Relaxed structures: C2/c BiVO4(010) on Cmce Bi2TeO6(010)

1 cell of BiVO4(010) on 1 of Bi2TeO6(010), with [001] along [100]; the film is strained by +5.0% and +4.9% in the plane and −3.9% along its normal. The learned potential PET-MAD placed the film on the substrate, for up to three pairs of terminations. DFT then relaxed up to 6 Å on each side of the interface, with the rest of the substrate held and the rest of the film rigid, and the same atoms of each slab alone.

The interface (20 Bi, 68 O, 6 Te and 8 V atoms), relaxed in r2SCAN+rVV10:
102
Lattice="5.362 0 0 0 5.3732 0 0 0 60.48" pbc="T T F"
O 1.271 0.973 6.722
O 3.954 1.718 6.719
Bi 2.907 0.309 7.77
Bi 0.225 2.377 7.779
O 5.21 0.562 9.044
O 2.529 2.119 9.046
O 4.227 3.772 10.362
O 1.545 4.286 10.361
Te 5.325 0.004 10.853
Te 2.643 2.679 10.854
O 3.744 1.099 11.319
O 1.063 1.587 11.317
O 2.681 3.08 12.69
O 0 4.98 12.69
Bi 0 2.739 13.704
Bi 2.681 5.321 13.704
O 1.341 1.343 15.01
O 4.021 1.343 15.01
O 1.341 4.03 14.972
O 4.021 4.03 14.972
Bi 0 0.052 16.278
Bi 2.681 2.635 16.278
O 2.681 0.393 17.292
O 0 2.293 17.292
O 1.341 4.03 18.672
O 4.021 4.03 18.672
Te 2.681 0 19.114
Te 0 2.687 19.114
O 1.341 1.343 19.555
O 4.021 1.343 19.555
O 0 3.08 20.936
O 2.681 4.98 20.936
Bi 2.681 2.739 21.95
Bi 0 5.321 21.95
O 1.341 4.03 23.217
O 4.021 4.03 23.217
O 1.341 1.343 23.256
O 4.021 1.343 23.256
Bi 2.681 0.052 24.523
Bi 0 2.635 24.523
O 0 0.393 25.537
O 2.681 2.293 25.537
O 4.29 3.791 26.929
O 1.613 4.274 26.92
Te 2.708 2.699 27.364
Te 0.031 5.373 27.367
O 3.821 1.109 27.821
O 1.136 1.605 27.812
O 2.815 3.201 29.181
O 0.135 4.867 29.165
Bi 4.988 2.827 30.27
Bi 2.363 5.152 30.456
O 1.28 3.607 31.428
O 4.106 4.399 31.418
O 3.961 1.819 32.083
O 1.491 0.724 32.412
V 2.821 1.526 33.295
Bi 0.168 4.45 33.27
O 2.281 2.935 34.097
O 3.605 0.322 34.24
O 0.959 0.358 35.173
O 4.925 2.826 35.183
V 0.237 1.597 36.116
Bi 2.888 4.259 36.121
O 4.278 0.844 37.008
O 1.583 2.355 36.985
O 4.248 3.539 37.893
O 1.585 5.021 37.883
Bi 2.931 1.595 38.739
V 0.235 4.282 38.781
O 4.91 0.161 39.702
O 0.928 3.048 39.714
O 2.241 0.136 40.718
O 3.623 3.028 40.725
Bi 0.222 1.606 41.686
V 2.923 4.274 41.651
O 1.564 3.538 42.54
O 4.265 5.02 42.543
O 1.567 0.852 43.45
O 4.266 2.334 43.439
V 2.917 1.595 44.338
Bi 0.25 4.282 44.296
O 3.609 0.361 45.27
O 2.229 2.848 45.259
O 0.942 0.341 46.282
O 4.922 2.822 46.275
V 0.242 1.587 47.207
Bi 2.903 4.292 47.243
O 4.245 0.852 48.096
O 1.584 2.333 48.1
O 4.308 3.581 49.008
O 1.511 4.996 49.052
V 0.203 4.301 49.937
Bi 2.937 1.591 49.973
O 4.851 0.201 50.834
O 0.996 2.946 50.809
O 3.782 3.005 51.732
O 2.096 0.373 51.847
Bi 0.351 1.817 52.56
V 2.859 4.271 52.635
O 1.621 3.391 53.452
O 3.886 4.843 53.726

The strained slab of C2/c BiVO4(010) alone (8 Bi, 32 O and 8 V atoms), relaxed in r2SCAN+rVV10:
48
Lattice="5.362 0 0 0 5.3732 0 0 0 34.56" pbc="T T F"
O 1.969 1.032 6.552
O 4.247 2.478 6.83
V 2.995 1.61 7.64
Bi 0.147 4.043 7.714
O 3.745 0.141 8.444
O 2.067 2.889 8.53
O 0.984 0.32 9.444
O 4.854 2.951 9.472
V 0.265 1.58 10.343
Bi 2.921 4.304 10.303
O 4.305 0.884 11.215
O 1.516 2.288 11.28
O 4.244 3.543 12.184
O 1.582 5.024 12.174
Bi 2.928 1.599 13.03
V 0.232 4.286 13.072
O 4.907 0.165 13.993
O 0.924 3.051 14.005
O 2.237 0.139 15.009
O 3.62 3.031 15.016
V 2.919 4.278 15.942
Bi 0.218 1.609 15.978
O 1.56 3.542 16.831
O 4.261 5.024 16.834
O 1.563 0.856 17.741
O 4.263 2.338 17.73
V 2.913 1.599 18.629
Bi 0.247 4.286 18.587
O 2.225 2.851 19.55
O 3.605 0.365 19.561
O 0.939 0.345 20.573
O 4.918 2.826 20.566
V 0.238 1.591 21.498
Bi 2.899 4.296 21.534
O 4.241 0.855 22.388
O 1.58 2.337 22.391
O 4.304 3.585 23.299
O 1.507 5 23.343
V 0.199 4.304 24.228
Bi 2.934 1.595 24.264
O 4.847 0.205 25.125
O 0.993 2.95 25.1
O 3.779 3.009 26.023
O 2.092 0.377 26.138
Bi 0.347 1.821 26.851
V 2.855 4.274 26.926
O 1.617 3.395 27.743
O 3.882 4.847 28.017

The interface (20 Bi, 68 O, 6 Te and 8 V atoms), relaxed in r2SCAN+rVV10:
102
Lattice="5.362 0 0 0 5.3732 0 0 0 60.48" pbc="T T F"
O 3.954 1.718 6.649
O 1.271 0.973 6.651
Bi 2.907 0.309 7.7
Bi 0.225 2.377 7.708
O 5.21 0.562 8.973
O 2.529 2.119 8.976
O 4.227 3.772 10.292
O 1.545 4.286 10.291
Te 5.325 0.004 10.782
Te 2.643 2.679 10.783
O 3.744 1.099 11.249
O 1.063 1.587 11.246
O 2.681 3.08 12.62
O 0 4.98 12.62
Bi 0 2.739 13.634
Bi 2.681 5.321 13.634
O 1.341 1.343 14.94
O 4.021 1.343 14.94
O 1.341 4.03 14.901
O 4.021 4.03 14.901
Bi 0 0.052 16.207
Bi 2.681 2.635 16.207
O 2.681 0.393 17.221
O 0 2.293 17.221
O 1.341 4.03 18.602
O 4.021 4.03 18.602
Te 2.681 0 19.043
Te 0 2.687 19.043
O 1.341 1.343 19.485
O 4.021 1.343 19.485
O 0 3.08 20.865
O 2.681 4.98 20.865
Bi 2.681 2.739 21.879
Bi 0 5.321 21.879
O 1.341 4.03 23.147
O 4.021 4.03 23.147
O 1.341 1.343 23.185
O 4.021 1.343 23.185
Bi 2.681 0.052 24.453
Bi 0 2.635 24.453
O 0 0.393 25.467
O 2.681 2.293 25.467
O 4.281 3.802 26.821
O 1.6 4.263 26.848
Te 2.716 2.692 27.289
Te 0.025 5.362 27.296
O 3.819 1.09 27.765
O 1.153 1.579 27.779
O 2.851 3.251 29.067
O 0.125 4.821 29.103
Bi 2.283 5.126 30.205
Bi 5.026 2.899 30.497
O 1.497 3.503 31.282
O 3.988 4.532 31.408
O 1.19 0.453 32.361
O 4.648 2.321 32.647
Bi 3.025 3.855 33.424
V 0.267 1.177 33.527
O 4.256 0.236 34.274
O 1.435 2.01 34.463
O 1.448 4.693 35.177
O 4.225 3.042 35.28
Bi 2.993 1.153 36.11
V 0.196 3.914 36.108
O 4.837 5.227 37.001
O 0.891 2.74 37.089
O 3.589 2.638 38.032
O 2.207 5.119 38.025
Bi 0.188 1.216 38.993
V 2.889 3.884 38.957
O 1.529 3.148 39.847
O 4.231 4.63 39.85
O 4.232 1.944 40.746
O 1.533 0.463 40.756
V 2.882 1.206 41.644
Bi 0.216 3.892 41.603
O 2.195 2.458 42.565
O 3.575 5.344 42.577
O 4.888 2.432 43.581
O 0.908 5.325 43.589
V 0.207 1.197 44.514
Bi 2.869 3.903 44.55
O 4.21 0.462 45.403
O 1.55 1.943 45.406
O 4.214 3.149 46.313
O 1.551 4.631 46.302
Bi 2.897 1.206 47.159
V 0.201 3.892 47.201
O 0.894 2.658 48.133
O 4.876 5.144 48.122
O 2.233 5.147 49.139
O 3.561 2.662 49.188
V 2.899 3.921 50.083
Bi 0.181 1.159 50.155
O 1.515 3.089 50.933
O 4.229 4.683 50.976
O 1.553 0.323 51.815
O 4.343 2.027 51.931
Bi 0.363 3.782 52.637
V 2.851 1.246 52.72
O 2.008 2.459 53.552
O 3.422 0.197 53.792

The strained slab of C2/c BiVO4(010) alone (8 Bi, 32 O and 8 V atoms), relaxed in r2SCAN+rVV10:
48
Lattice="5.362 0 0 0 5.3732 0 0 0 34.56" pbc="T T F"
O 0.743 0.206 6.585
O 4.682 2.474 6.814
V 0.163 1.262 7.645
Bi 3.039 3.802 7.726
O 1.658 2.044 8.437
O 4.223 0.34 8.546
O 4.188 3.106 9.426
O 1.552 4.689 9.386
Bi 2.854 1.178 10.203
V 0.22 3.925 10.276
O 0.878 2.658 11.169
O 4.924 5.147 11.224
O 3.588 2.644 12.234
O 2.206 5.125 12.226
Bi 0.187 1.222 13.195
V 2.888 3.89 13.159
O 1.529 3.155 14.048
O 4.23 4.637 14.051
O 4.231 1.951 14.948
O 1.532 0.469 14.958
V 2.882 1.212 15.846
Bi 0.215 3.899 15.804
O 2.194 2.464 16.767
O 3.574 5.351 16.779
O 4.887 2.439 17.783
O 0.907 5.331 17.79
V 0.206 1.204 18.715
Bi 2.868 3.909 18.751
O 4.21 0.468 19.605
O 1.549 1.95 19.608
O 4.213 3.156 20.515
O 1.55 4.637 20.504
Bi 2.896 1.212 21.361
V 0.201 3.899 21.403
O 0.893 2.664 22.335
O 4.875 5.151 22.324
O 2.232 5.154 23.341
O 3.56 2.669 23.389
V 2.898 3.928 24.285
Bi 0.18 1.165 24.356
O 1.514 3.095 25.135
O 4.228 4.69 25.178
O 1.552 0.33 26.017
O 4.343 2.033 26.133
Bi 0.362 3.789 26.839
V 2.85 1.252 26.922
O 2.007 2.466 27.754
O 3.421 0.203 27.994
